Relaxed structures from a DFT study of these cases:
- a Si dangling bond (backed by three Si) with N in place of the Si near the interface of HfO2 on Si(001)
- a Si dangling bond (backed by three Si) near the interface of HfO2 on Si(001)

They can include metastable forms and reference structures, such as a clean host or a free molecule. Learned potentials proposed many of the starting structures, and made any amorphous part.

A periodic cell (H3Hf39NO90Si103, charge -2), relaxed in r2SCAN:
236
Lattice="10.8885 0 0 0 10.8885 0 -0.3885 -0.5417 31.6355" pbc="T T T"
N 6.348 2.717 0.06
O 1.304 9.286 0.156
O 1.176 4.063 0.266
Si 7.564 8.198 0.331
Si 0.135 10.413 0.42
Si 5.286 10.593 0.431
Si 2.376 2.972 0.514
Si 5.862 4.38 0.507
Si 10.787 5.016 0.722
Si 2.35 8.134 0.67
Si 6.425 1.553 1.408
Si 9.258 9.403 1.623
Si 1.239 1.223 1.688
Si 6.728 6.433 1.736
Si 9.206 3.718 1.816
Si 3.946 4.007 1.879
Si 1.097 6.648 1.931
Si 3.921 9.349 1.885
Si 7.989 0.126 2.84
Si 10.778 2.605 3.122
Si 5.374 7.936 3.099
Si 10.61 8.103 3.147
Si 5.257 2.605 3.192
Si 8.169 5.303 3.192
Si 2.613 5.408 3.219
Si 2.583 10.812 3.156
Si 6.712 9.511 4.315
Si 9.379 1.255 4.434
Si 1.257 3.96 4.501
Si 6.668 4.007 4.496
Si 1.156 9.456 4.477
Si 3.937 1.247 4.556
Si 3.963 6.742 4.566
Si 9.386 6.723 4.581
Si 8.034 2.624 5.83
Si 8.014 8.162 5.817
Si 5.342 10.759 5.821
Si 10.7 -0.081 5.857
Si 2.6 2.644 5.9
Si 5.313 5.352 5.896
Si 10.793 5.351 5.869
Si 2.55 8.108 5.858
Si 1.192 1.29 7.214
Si 6.676 1.262 7.215
Si 9.391 4.002 7.199
Si 6.665 6.784 7.198
Si 3.94 9.454 7.206
Si 3.953 4.001 7.277
Si 1.235 6.718 7.255
Si 9.369 9.453 7.251
Si 8.04 5.402 8.537
Si 2.578 -0.062 8.556
Si 8.018 -0.074 8.625
Si 5.322 2.626 8.608
Si 10.742 2.662 8.587
Si 2.591 5.369 8.641
Si 5.282 8.094 8.586
Si 10.738 8.085 8.604
Si 6.691 4.05 9.918
Si 1.236 9.466 9.935
Si 3.912 1.281 9.96
Si 9.39 1.315 9.964
Si 1.201 4.005 9.992
Si 3.961 6.74 9.993
Si 9.377 6.716 9.971
Si 6.621 9.453 9.976
Si 5.249 -0.07 11.345
Si -0.106 -0.042 11.298
Si 8.047 2.722 11.302
Si 5.332 5.36 11.336
Si 2.586 8.12 11.325
Si 7.97 8.053 11.319
Si 2.568 2.639 11.354
Si 10.742 5.377 11.367
Si 6.605 1.403 12.594
Si 9.373 9.466 12.555
Si 3.955 4.003 12.692
Si 1.256 6.749 12.692
Si 1.216 1.292 12.762
Si 9.384 4.031 12.767
Si 6.646 6.698 12.773
Si 3.9 9.457 12.761
Si 8.005 0.016 13.789
Si 10.707 8.129 13.942
Si -0.105 2.698 14.143
Si 5.292 2.673 14.11
Si 2.66 5.39 14.063
Si 5.242 8.058 14.116
Si 2.561 -0.057 14.176
Si 8.015 5.348 14.186
Si 6.695 9.574 15.146
Si 9.262 1.293 15.286
Si 9.479 6.755 15.402
Si 1.128 9.405 15.429
Si 3.977 1.288 15.55
Si 1.322 4.079 15.494
Si 6.605 4.011 15.596
Si 3.935 6.7 15.612
Si 8.126 8.334 16.443
Si 2.002 7.597 16.646
Si 10.336 10.589 16.579
Si 5.565 -0.026 16.748
Si 0.345 5.85 16.714
Si 7.703 2.28 16.764
Si 2.914 2.949 16.873
Si 5.145 5.195 17.107
O 9.187 9.474 17.216
O 6.66 1.095 17.309
O 6.994 7.649 17.346
O 4.03 4.005 17.554
O 10.583 0.423 18.04
H 8.407 2.82 17.954
O 5.016 9.9 17.977
H 2.211 8.017 18.051
O 2.305 2.31 18.244
O -0.021 5.42 18.228
O 5.713 5.767 18.535
Hf 5.975 8.02 19.045
Hf 9.215 10.259 19.343
O 7.708 9.008 19.419
Hf 0.994 1.429 19.485
O 3.915 7.934 19.614
O 1.679 10.327 19.574
Hf 3.689 10.048 19.747
O 10.566 2.869 19.792
O 8.075 0.936 19.903
O 4.337 1.114 19.93
O 8.583 6.177 19.883
Hf 10.119 4.893 19.995
O 5.979 3.056 20.084
Hf 3.942 3.22 20.27
O 10.101 8.783 20.356
O 2.48 4.61 20.508
Hf 6.837 4.992 20.498
O 8.512 3.811 20.694
O 5.499 9.782 20.66
O 10.479 0.414 20.808
Hf 6.244 0.948 20.814
O 6.514 7.153 20.754
O 2.087 2.024 21.079
O 4.816 5.106 21.094
Hf 3.351 6.677 21.197
Hf 8.364 7.9 21.224
Hf 9.21 2.043 21.417
Hf 0.861 9.63 21.521
O 0.34 5.335 21.573
O 1.531 7.698 21.615
O 2.961 10.121 21.669
O 7.665 9.928 21.905
O 7.324 1.967 22.228
O 4.03 2.937 22.279
Hf 1.659 3.873 22.321
O 4.439 7.727 22.378
O 6.909 4.998 22.535
O 9.143 6.419 22.465
O -0.228 2.876 22.573
O 5.23 0.53 22.672
Hf 3.184 0.915 22.807
Hf 5.707 9.196 22.815
O 10.223 8.807 22.92
O 3.026 5.485 22.977
Hf 0.17 6.824 23.054
O 1.093 -0.149 23.268
Hf 5.017 4.589 23.282
O 7.413 8.015 23.278
O 9.217 0.834 23.476
O 2.033 2.341 23.715
Hf 8.631 9.805 23.788
Hf 0.206 1.556 24.138
O 0.853 5.099 24.106
Hf 7.854 6.055 24.08
Hf 6.817 1.537 24.168
O 5.973 3.279 24.394
O 1.653 7.785 24.381
O 6.702 10.411 24.408
O 3.297 -0.152 24.555
O 5.743 6.057 24.552
O 4.967 8.705 24.807
O 9.934 6.722 24.889
Hf 2.613 6.037 25.027
O 3.696 4.309 25.162
O 8.545 4.476 25.292
Hf 1.644 9.634 25.316
O 0.234 2.934 25.579
O 5.159 1.389 25.68
O 0.717 0.472 25.821
Hf 10.524 4.89 25.846
O 8.817 9.693 25.774
O 7.952 1.552 25.884
O 7.656 7.126 25.866
Hf 4.73 10.357 26.027
Hf 5.68 7.346 26.119
Hf 4.396 3.034 26.501
O 3.679 6.914 26.513
O 1.431 5.742 26.62
Hf 9.396 7.853 26.637
O 0.32 8.798 26.727
O 3.006 9.569 26.825
O 5.988 4.209 26.935
Hf 7.837 3.319 26.979
O 6.21 9.273 27.113
Hf 0.481 1.898 27.411
O 2.5 2.764 27.371
O 9.82 3.477 27.424
Hf 7.971 -0.071 27.464
O 9.902 6.085 27.572
O 9.808 0.588 27.916
O 4.492 0.36 28.067
O 6.115 6.795 28.103
O 7.127 1.765 28.221
Hf 2.459 6.794 28.227
O 8.902 8.986 28.273
O 1.428 0.301 28.571
O 4.726 2.974 28.749
O 3.739 5.328 28.71
Hf -0.07 9.793 28.726
O 7.863 4.404 28.788
Hf 5.905 4.952 28.9
Hf 3.105 10.038 28.909
O 1.581 8.545 29.033
O 0.566 3.052 29.133
Hf 10.17 4.721 29.099
O 4.196 8.312 29.103
Hf 2.542 3.672 29.199
O 1.269 5.455 29.239
Hf 6.211 8.516 29.234
O 6.863 -0.421 29.318
Hf 5.656 1.295 29.561
O 7.384 7.277 30.396
O 10.228 10.277 30.547
O 4.292 -0.236 30.623
O 2.764 2.367 30.707
O 5.392 4.702 30.781
O 9.787 5.104 30.982
H 2.633 6.955 31.134
O 5.965 8.841 31.546

A periodic cell (H3Hf39NO90Si103, charge -2), relaxed in r2SCAN:
236
Lattice="10.8885 0 0 0 10.8885 0 -0.3885 -0.5417 31.6355" pbc="T T T"
O 1.323 9.361 0.124
O 1.123 4.098 0.351
Si 7.621 8.389 0.415
Si 0.154 10.488 0.401
Si 5.45 10.852 0.439
Si 2.383 3.061 0.581
Si 10.732 5.087 0.684
Si 2.38 8.245 0.7
Si 6.178 4.599 0.825
N 7.402 3.297 1.25
Si 1.192 1.31 1.703
Si 9.317 9.509 1.697
Si 6.682 1.693 1.791
Si 6.698 6.709 1.845
Si 9.001 3.948 1.912
Si 4.057 4.057 1.896
Si 1.085 6.723 1.948
Si 3.952 9.571 1.875
Si 8.014 0.106 3.039
Si 10.601 2.612 3.095
Si 2.532 0.022 3.192
Si 2.613 5.446 3.204
Si 5.276 8.102 3.169
Si 10.621 8.165 3.2
Si 5.205 2.646 3.342
Si 8.044 5.507 3.359
Si 6.66 9.559 4.442
Si 1.157 4.028 4.453
Si 1.149 9.523 4.532
Si 9.348 1.307 4.576
Si 6.605 4.087 4.615
Si 3.903 6.81 4.601
Si 3.851 1.304 4.655
Si 9.388 6.841 4.683
Si 5.285 -0.057 5.902
Si 10.692 -0.031 5.938
Si 2.485 2.714 5.923
Si 7.997 2.697 5.923
Si 10.77 5.409 5.908
Si 2.518 8.164 5.915
Si 7.973 8.222 5.917
Si 5.248 5.441 5.964
Si 1.153 1.346 7.293
Si 6.628 1.325 7.286
Si 3.871 4.069 7.305
Si 9.377 4.064 7.263
Si 1.202 6.775 7.309
Si 6.625 6.832 7.279
Si 3.909 9.496 7.276
Si 9.336 9.521 7.326
Si 2.551 -0.014 8.606
Si 5.254 2.694 8.635
Si 8.013 5.457 8.59
Si 7.981 -0.01 8.681
Si 10.703 2.711 8.651
Si 2.548 5.428 8.693
Si 5.251 8.145 8.652
Si 10.702 8.133 8.651
Si 6.652 4.097 9.948
Si 3.882 1.328 10.005
Si 9.355 1.362 10.024
Si 1.172 4.053 10.043
Si 3.933 6.781 10.047
Si 9.354 6.762 10.025
Si 1.208 9.509 9.98
Si 6.597 9.504 10.031
Si -0.136 -0.002 11.327
Si 8.006 2.768 11.331
Si 5.219 -0.021 11.375
Si 2.542 2.68 11.386
Si 5.31 5.398 11.367
Si 10.723 5.423 11.403
Si 7.948 8.095 11.352
Si 2.558 8.157 11.359
Si 6.572 1.445 12.621
Si 9.355 9.499 12.586
Si 3.945 4.028 12.719
Si 1.254 6.768 12.735
Si 1.191 1.328 12.787
Si 9.364 4.069 12.788
Si 6.63 6.731 12.799
Si 3.879 9.495 12.786
Si 7.988 0.06 13.774
Si 10.691 8.148 13.931
Si 5.266 2.696 14.123
Si 2.66 5.41 14.077
Si 5.223 8.087 14.122
Si 2.538 -0.021 14.179
Si -0.124 2.734 14.155
Si 8 5.381 14.194
Si 6.683 9.611 15.127
Si 9.232 1.327 15.282
Si 9.483 6.775 15.397
Si 1.108 9.426 15.406
Si 1.324 4.103 15.513
Si 3.963 1.303 15.566
Si 6.595 4.024 15.59
Si 3.935 6.717 15.626
Si 8.123 8.357 16.388
Si 10.326 -0.276 16.521
Si 1.993 7.629 16.62
Si 5.563 -0.013 16.729
Si 0.353 5.884 16.695
Si 7.679 2.293 16.757
Si 2.926 2.975 16.883
Si 5.159 5.202 17.087
O 9.179 9.5 17.193
O 6.637 1.111 17.333
O 7.011 7.662 17.323
O 4.05 4.019 17.602
H 8.38 2.843 17.947
O 10.606 0.428 18.004
H 2.199 8.086 18.017
O 5.027 9.887 17.967
O -0.012 5.43 18.218
O 2.377 2.346 18.308
O 5.762 5.759 18.525
Hf 5.99 8.001 18.998
Hf 9.237 10.229 19.277
Hf 0.999 1.396 19.432
O 7.721 8.989 19.416
O 1.685 10.3 19.541
O 3.922 7.889 19.582
Hf 3.691 9.995 19.684
O 10.583 2.843 19.78
O 8.091 0.891 19.883
O 4.327 1.066 19.936
Hf 10.133 4.866 19.95
O 8.594 6.16 19.861
O 5.97 3.015 20.035
Hf 3.931 3.173 20.153
O 10.116 8.754 20.308
Hf 6.83 4.967 20.421
O 2.484 4.57 20.483
O 8.507 3.781 20.63
O 5.489 9.742 20.634
O 6.522 7.135 20.734
O 10.493 0.384 20.772
Hf 6.248 0.911 20.763
O 4.82 5.071 21.04
O 2.085 1.975 21.059
Hf 3.349 6.623 21.131
Hf 8.383 7.852 21.164
Hf 9.217 2.02 21.358
O 0.352 5.28 21.549
Hf 0.867 9.592 21.466
O 1.527 7.654 21.583
O 2.96 10.072 21.626
O 7.62 9.901 21.907
O 7.323 1.949 22.18
O 4.041 2.899 22.219
Hf 1.683 3.814 22.277
O 4.431 7.67 22.333
O 9.154 6.366 22.43
O -0.216 2.829 22.55
O 6.908 4.953 22.484
O 5.254 0.496 22.643
Hf 3.208 0.879 22.719
Hf 5.703 9.119 22.751
O 3.051 5.444 22.94
O 10.202 8.752 22.871
Hf 0.179 6.773 23.004
Hf 5.025 4.532 23.209
O 1.086 -0.233 23.251
O 7.417 7.963 23.253
O 9.222 0.769 23.416
O 2.055 2.262 23.678
Hf 8.628 9.752 23.722
Hf 7.846 6.011 24.015
Hf 0.217 1.49 24.075
Hf 6.787 1.483 24.085
O 0.89 5.059 24.074
O 5.994 3.243 24.402
O 1.668 7.733 24.358
O 6.65 10.348 24.438
O 3.326 -0.266 24.472
O 5.747 5.978 24.526
O 4.975 8.546 24.776
O 9.959 6.671 24.85
Hf 2.645 6.002 24.979
O 3.68 4.244 25.09
O 8.574 4.426 25.209
Hf 1.668 9.586 25.26
O 0.26 2.875 25.52
O 5.134 1.324 25.593
O 8.829 9.617 25.718
O 0.745 0.42 25.785
O 7.982 1.503 25.778
Hf 10.551 4.828 25.779
O 7.674 7.026 25.858
Hf 4.8 10.248 25.878
Hf 5.705 7.228 26.136
Hf 4.392 2.982 26.4
O 1.456 5.667 26.584
O 3.71 6.774 26.558
Hf 9.427 7.781 26.583
O 0.338 8.754 26.707
Hf 7.824 3.294 26.832
O 3.06 9.477 26.777
O 5.955 4.181 26.925
O 6.219 9.161 27.071
Hf 8.018 -0.131 27.333
Hf 0.495 1.84 27.342
O 2.499 2.708 27.321
O 9.805 3.382 27.341
O 9.924 6.006 27.515
O 4.505 0.302 27.922
O 9.831 0.504 27.858
O 7.118 1.722 28.055
Hf 2.424 6.666 28.209
O 6.139 6.694 28.17
O 8.915 8.908 28.23
O 1.453 0.223 28.543
O 4.685 2.928 28.683
O 7.887 4.336 28.693
Hf -0.066 9.735 28.702
Hf 3.122 9.929 28.805
Hf 5.906 4.815 28.93
O 3.747 5.308 28.912
Hf 10.109 4.618 29.019
O 1.636 8.458 28.981
O 0.537 2.967 29.092
O 6.917 -0.447 29.182
Hf 2.512 3.605 29.17
O 1.233 5.356 29.188
O 4.33 8.384 29.222
Hf 6.327 8.466 29.206
Hf 5.614 1.167 29.258
O 7.429 7.344 30.513
O 10.212 10.27 30.512
O 4.438 -0.03 30.608
O 2.729 2.437 30.752
O 5.806 4.212 30.84
O 9.748 5.054 30.901
H 2.655 7.023 31.18
O 6.096 9.066 31.595

A periodic cell (H3Hf39NO90Si103, charge -1, net moment 1 μB), relaxed in r2SCAN:
236
Lattice="10.8885 0 0 0 10.8885 0 -0.3885 -0.5417 31.6355" pbc="T T T"
O 1.297 9.278 0.148
N 6.431 2.759 0.152
O 1.194 4.075 0.252
Si 7.566 8.218 0.327
Si 0.128 10.407 0.398
Si 5.285 10.597 0.42
Si 2.395 2.979 0.501
Si 5.858 4.4 0.524
Si 10.874 5.104 0.664
Si 2.367 8.152 0.658
Si 6.382 1.544 1.437
Si 9.255 9.411 1.621
Si 1.246 1.217 1.658
Si 6.69 6.462 1.722
Si 3.943 4.011 1.886
Si 3.92 9.367 1.886
Si 9.398 3.948 2.006
Si 1.131 6.688 1.955
Si 7.971 0.11 2.857
Si 5.347 7.941 3.105
Si 10.596 8.111 3.148
Si 10.807 2.532 3.165
Si 5.219 2.594 3.214
Si 2.612 5.403 3.229
Si 2.566 10.812 3.155
Si 8.063 5.37 3.26
Si 6.689 9.504 4.327
Si 9.347 1.233 4.459
Si 1.251 3.969 4.518
Si 6.628 3.982 4.53
Si 1.144 9.456 4.483
Si 3.905 1.24 4.576
Si 3.95 6.745 4.581
Si 9.386 6.742 4.605
Si 7.996 8.167 5.836
Si 5.322 10.756 5.832
Si 10.691 -0.089 5.873
Si 2.579 2.638 5.923
Si 8.021 2.621 5.853
Si 10.776 5.348 5.885
Si 5.291 5.353 5.917
Si 2.535 8.109 5.869
Si 1.173 1.286 7.233
Si 6.658 1.256 7.228
Si 9.377 4 7.218
Si 6.651 6.78 7.213
Si 3.926 9.451 7.219
Si 3.933 4.001 7.293
Si 1.222 6.719 7.266
Si 9.357 9.452 7.268
Si 2.565 -0.065 8.568
Si 8.004 -0.076 8.638
Si 5.307 2.625 8.618
Si 10.727 2.66 8.604
Si 8.027 5.402 8.552
Si 5.268 8.092 8.598
Si 10.726 8.083 8.617
Si 2.575 5.371 8.655
Si 6.678 4.049 9.928
Si 1.225 9.465 9.947
Si 3.899 1.279 9.97
Si 9.376 1.312 9.977
Si 1.189 4.004 10.004
Si 3.949 6.739 10.004
Si 9.366 6.715 9.983
Si 6.609 9.45 9.986
Si -0.116 -0.043 11.307
Si 8.035 2.722 11.312
Si 5.321 5.359 11.345
Si 2.576 8.12 11.334
Si 7.96 8.053 11.328
Si 5.238 -0.071 11.353
Si 2.558 2.639 11.363
Si 10.732 5.376 11.377
Si 6.594 1.401 12.601
Si 9.364 9.465 12.562
Si 3.947 4.002 12.699
Si 1.248 6.747 12.7
Si 1.207 1.292 12.769
Si 9.375 4.031 12.774
Si 6.636 6.698 12.78
Si 3.892 9.456 12.769
Si 7.998 0.018 13.792
Si 10.7 8.128 13.946
Si -0.113 2.699 14.148
Si 5.284 2.673 14.115
Si 2.654 5.39 14.069
Si 5.235 8.058 14.122
Si 2.554 -0.057 14.18
Si 8.008 5.348 14.191
Si 6.69 9.574 15.147
Si 9.254 1.294 15.288
Si 9.473 6.754 15.404
Si 1.123 9.404 15.429
Si 1.317 4.078 15.498
Si 3.972 1.288 15.553
Si 6.6 4.01 15.599
Si 3.93 6.7 15.617
Si 8.123 8.335 16.443
Si 1.996 7.598 16.649
Si 10.333 10.589 16.576
Si 5.562 -0.026 16.748
Si 0.342 5.851 16.713
Si 7.698 2.28 16.768
Si 2.912 2.95 16.877
Si 5.144 5.195 17.108
O 9.185 9.475 17.213
O 6.654 1.095 17.312
O 6.989 7.65 17.343
O 4.029 4.006 17.558
O 10.584 0.424 18.036
H 8.403 2.822 17.956
O 5.013 9.898 17.974
H 2.201 8.021 18.053
O -0.021 5.418 18.226
O 2.313 2.313 18.252
O 5.716 5.765 18.534
Hf 5.975 8.02 19.044
Hf 9.217 10.258 19.338
O 7.709 9.008 19.416
Hf 0.993 1.426 19.482
O 3.915 7.931 19.607
O 1.678 10.324 19.569
Hf 3.688 10.044 19.739
O 10.568 2.867 19.792
O 8.078 0.934 19.9
O 4.337 1.109 19.929
O 8.583 6.177 19.875
Hf 10.119 4.891 19.99
O 5.98 3.053 20.07
Hf 3.943 3.215 20.252
O 10.105 8.78 20.347
O 2.483 4.605 20.501
Hf 6.836 4.989 20.486
O 8.512 3.809 20.686
O 5.499 9.778 20.653
O 10.481 0.412 20.806
Hf 6.245 0.947 20.804
O 6.514 7.151 20.753
O 2.089 2.019 21.076
O 4.818 5.102 21.087
Hf 3.352 6.672 21.184
Hf 8.368 7.894 21.212
Hf 9.21 2.043 21.409
Hf 0.863 9.626 21.512
O 0.345 5.33 21.566
O 1.532 7.694 21.607
O 2.961 10.118 21.663
O 7.66 9.928 21.902
O 7.322 1.972 22.22
O 4.038 2.931 22.267
Hf 1.664 3.867 22.31
O 4.437 7.724 22.37
O 6.91 4.986 22.529
O 9.146 6.411 22.454
O -0.224 2.872 22.57
O 5.239 0.527 22.668
Hf 3.192 0.914 22.791
Hf 5.709 9.188 22.8
O 10.22 8.8 22.908
O 3.033 5.482 22.967
Hf 0.173 6.822 23.039
O 1.094 -0.164 23.272
Hf 5.018 4.58 23.267
O 7.417 8.01 23.27
O 9.215 0.832 23.468
O 2.039 2.332 23.706
Hf 8.633 9.802 23.772
Hf 0.211 1.548 24.125
O 0.863 5.098 24.096
Hf 7.856 6.051 24.063
Hf 6.816 1.531 24.152
O 5.964 3.271 24.407
O 1.656 7.786 24.373
O 6.7 10.406 24.415
O 3.31 -0.164 24.541
O 5.747 6.047 24.543
O 4.974 8.688 24.799
O 9.941 6.718 24.876
Hf 2.62 6.041 25.009
O 3.694 4.309 25.146
O 8.554 4.471 25.278
Hf 1.659 9.636 25.299
O 0.244 2.928 25.567
O 5.166 1.377 25.675
O 0.729 0.469 25.817
Hf 10.535 4.885 25.822
O 8.829 9.69 25.763
O 7.96 1.549 25.873
O 7.664 7.117 25.858
Hf 4.751 10.344 26.003
Hf 5.688 7.33 26.108
Hf 4.412 3.037 26.468
O 3.684 6.909 26.509
O 1.438 5.736 26.609
Hf 9.405 7.85 26.617
O 0.334 8.794 26.728
O 3.025 9.575 26.82
O 5.997 4.213 26.927
Hf 7.845 3.319 26.951
O 6.224 9.263 27.108
Hf 7.989 -0.076 27.441
Hf 0.494 1.893 27.394
O 2.517 2.759 27.355
O 9.827 3.468 27.408
O 9.912 6.078 27.554
O 9.821 0.581 27.903
O 4.522 0.362 28.069
O 6.126 6.785 28.099
O 7.138 1.764 28.207
Hf 2.454 6.784 28.207
O 8.911 8.979 28.26
O 1.44 0.297 28.568
O 4.74 2.977 28.74
O 3.744 5.333 28.713
Hf -0.055 9.785 28.703
O 7.876 4.398 28.78
Hf 5.913 4.942 28.891
Hf 3.12 10.035 28.891
O 1.602 8.54 29.03
O 0.577 3.05 29.12
Hf 10.17 4.715 29.063
O 4.228 8.329 29.117
Hf 2.555 3.669 29.175
O 1.271 5.449 29.228
Hf 6.235 8.514 29.208
O 6.88 -0.42 29.31
Hf 5.674 1.287 29.522
O 7.395 7.283 30.403
O 10.223 10.27 30.531
O 4.298 -0.209 30.63
O 2.786 2.378 30.704
O 5.406 4.689 30.782
O 9.791 5.126 30.959
H 2.642 6.948 31.135
O 5.975 8.858 31.554

A periodic cell (H3Hf39NO90Si103, charge -1, net moment 1 μB), relaxed in r2SCAN:
236
Lattice="10.8885 0 0 0 10.8885 0 -0.3885 -0.5417 31.6355" pbc="T T T"
O 1.401 9.4 0.102
O 6.618 9.711 0.078
O 1.149 4.115 0.37
Si 7.686 8.437 0.444
Si 0.2 10.489 0.394
Si 5.615 0.07 0.569
Si 2.397 3.06 0.591
Si 10.755 5.104 0.675
Si 2.459 8.285 0.681
Si 6.214 4.609 0.823
N 7.449 3.318 1.283
Si 1.221 1.317 1.713
Si 9.393 9.517 1.732
Si 6.743 6.732 1.841
Si 6.774 1.735 1.92
Si 4.094 4.05 1.893
Si 9.038 3.976 1.942
Si 1.146 6.752 1.922
Si 4.026 9.614 1.874
Si 8.108 0.118 3.107
Si 10.647 2.626 3.119
Si 2.577 0.034 3.199
Si 2.662 5.462 3.195
Si 5.319 8.119 3.175
Si 10.694 8.176 3.22
Si 5.244 2.688 3.397
Si 8.076 5.54 3.379
Si 1.204 4.055 4.457
Si 6.7 9.57 4.459
Si 9.414 1.331 4.625
Si 3.943 6.829 4.604
Si 1.202 9.543 4.552
Si 3.88 1.323 4.672
Si 6.645 4.126 4.65
Si 9.432 6.868 4.692
Si 5.32 -0.041 5.918
Si 2.517 2.736 5.94
Si 8.029 2.721 5.947
Si 10.804 5.426 5.921
Si 2.559 8.179 5.931
Si 8.015 8.245 5.937
Si 10.754 -0.019 5.974
Si 5.28 5.472 5.993
Si 6.66 1.342 7.301
Si 1.199 1.367 7.321
Si 3.902 4.088 7.32
Si 9.412 4.083 7.282
Si 1.236 6.792 7.321
Si 6.664 6.858 7.299
Si 3.947 9.511 7.291
Si 9.375 9.539 7.346
Si 2.587 -0.001 8.629
Si 8.045 5.469 8.61
Si 8.008 0.003 8.7
Si 5.284 2.707 8.653
Si 10.735 2.728 8.673
Si 2.575 5.442 8.711
Si 10.733 8.145 8.671
Si 5.284 8.163 8.674
Si 3.91 1.343 10.024
Si 9.38 1.378 10.037
Si 6.678 4.111 9.963
Si 9.379 6.777 10.042
Si 1.236 9.523 9.995
Si 1.199 4.068 10.062
Si 3.959 6.797 10.059
Si 6.623 9.52 10.05
Si -0.113 0.009 11.341
Si 8.026 2.779 11.347
Si 5.243 -0.01 11.395
Si 2.562 2.692 11.405
Si 5.329 5.409 11.381
Si 10.741 5.432 11.421
Si 7.968 8.107 11.371
Si 2.578 8.169 11.374
Si 6.592 1.456 12.635
Si 9.375 9.512 12.596
Si 3.963 4.041 12.733
Si 1.268 6.781 12.744
Si 1.209 1.338 12.801
Si 9.379 4.078 12.802
Si 6.645 6.741 12.813
Si 3.895 9.504 12.799
Si 8 0.064 13.788
Si 10.704 8.158 13.945
Si 5.281 2.704 14.137
Si 2.672 5.419 14.09
Si 5.232 8.092 14.135
Si 2.551 -0.016 14.193
Si -0.114 2.739 14.167
Si 8.01 5.382 14.207
Si 6.69 9.615 15.134
Si 9.241 1.334 15.292
Si 9.487 6.781 15.402
Si 1.123 9.431 15.42
Si 1.33 4.107 15.517
Si 3.972 1.312 15.572
Si 6.605 4.029 15.607
Si 3.941 6.727 15.639
Si 8.119 8.353 16.398
Si 10.328 -0.278 16.525
Si 1.996 7.63 16.637
Si 5.564 -0.012 16.736
Si 0.353 5.885 16.7
Si 7.685 2.293 16.775
Si 2.924 2.975 16.889
Si 5.156 5.204 17.094
O 9.18 9.497 17.189
O 6.643 1.108 17.338
O 6.999 7.657 17.32
O 4.045 4.022 17.601
O 10.592 0.432 18.002
H 8.387 2.837 17.967
H 2.186 8.079 18.036
O 5.016 9.884 17.96
O -0.015 5.426 18.217
O 2.371 2.341 18.307
O 5.754 5.759 18.53
Hf 5.975 7.995 19.002
Hf 9.225 10.223 19.27
Hf 0.984 1.39 19.429
O 7.706 8.985 19.408
O 1.663 10.287 19.523
O 3.902 7.872 19.568
Hf 3.667 9.979 19.67
O 10.566 2.833 19.77
O 8.569 6.153 19.839
O 8.075 0.881 19.871
O 4.309 1.048 19.929
Hf 10.106 4.855 19.937
O 5.953 3.004 20.013
Hf 3.919 3.158 20.148
O 10.104 8.738 20.282
Hf 6.809 4.956 20.412
O 2.463 4.549 20.473
O 8.485 3.772 20.62
O 5.466 9.718 20.616
Hf 6.231 0.886 20.749
O 6.506 7.133 20.739
O 10.477 0.372 20.763
O 4.797 5.054 21.028
O 2.07 1.959 21.053
Hf 3.32 6.599 21.111
Hf 8.373 7.841 21.151
Hf 9.193 2.009 21.346
Hf 0.844 9.569 21.444
O 0.327 5.263 21.53
O 1.499 7.633 21.565
O 2.933 10.059 21.611
O 7.586 9.894 21.895
O 7.295 1.94 22.157
O 4.037 2.872 22.212
Hf 1.653 3.794 22.262
O 4.395 7.65 22.314
O 9.118 6.341 22.408
O -0.239 2.813 22.537
O 6.879 4.941 22.472
O 5.237 0.471 22.627
Hf 3.196 0.866 22.7
Hf 5.675 9.087 22.731
O 10.155 8.725 22.836
O 3.027 5.417 22.923
Hf 0.142 6.748 22.983
O 1.044 -0.282 23.25
Hf 5.006 4.509 23.201
O 7.395 7.955 23.251
O 9.195 0.756 23.388
O 2.028 2.234 23.659
Hf 8.599 9.74 23.701
O 0.853 5.032 24.047
Hf 7.803 6.002 24
Hf 0.19 1.464 24.055
Hf 6.759 1.478 24.059
O 1.628 7.696 24.333
O 3.295 -0.287 24.447
O 6.016 3.25 24.4
O 6.612 10.34 24.442
O 5.698 5.969 24.51
O 9.913 6.649 24.826
O 4.949 8.52 24.752
Hf 2.613 5.963 24.944
O 3.645 4.202 25.071
O 8.534 4.408 25.168
Hf 1.623 9.562 25.197
O 0.22 2.846 25.502
O 5.091 1.33 25.555
O 7.961 1.492 25.742
Hf 10.494 4.79 25.745
O 8.799 9.59 25.693
O 0.713 0.392 25.767
Hf 4.802 10.24 25.825
O 7.623 6.984 25.871
Hf 5.652 7.207 26.136
Hf 4.331 2.958 26.408
O 1.405 5.595 26.539
O 3.652 6.734 26.545
Hf 9.388 7.753 26.558
O 0.303 8.725 26.675
O 3.049 9.401 26.699
Hf 7.749 3.3 26.786
O 5.879 4.196 26.912
O 6.181 9.148 27.045
Hf 7.982 -0.119 27.281
Hf 0.441 1.813 27.321
O 2.439 2.678 27.317
O 9.736 3.347 27.309
O 9.895 5.974 27.49
O 9.795 0.463 27.846
O 4.444 0.3 27.892
O 7.09 1.739 28
Hf 2.288 6.568 28.143
O 6.036 6.713 28.202
O 8.872 8.868 28.213
O 1.407 0.179 28.518
Hf 3.054 9.858 28.638
O 4.63 2.931 28.674
O 7.824 4.351 28.654
Hf -0.121 9.698 28.685
Hf 5.832 4.815 28.918
O 3.658 5.288 28.903
O 1.612 8.38 28.916
Hf 10.019 4.572 28.994
O 6.929 -0.423 29.119
O 0.464 2.917 29.079
Hf 5.583 1.165 29.217
Hf 2.443 3.562 29.17
O 1.144 5.292 29.175
Hf 6.374 8.499 29.196
O 4.419 8.631 29.402
O 7.462 7.405 30.538
O 10.207 10.231 30.512
O 2.693 2.408 30.747
O 4.725 0.273 30.826
O 5.814 4.215 30.839
O 9.725 5.012 30.896
H 2.725 7.05 31.167
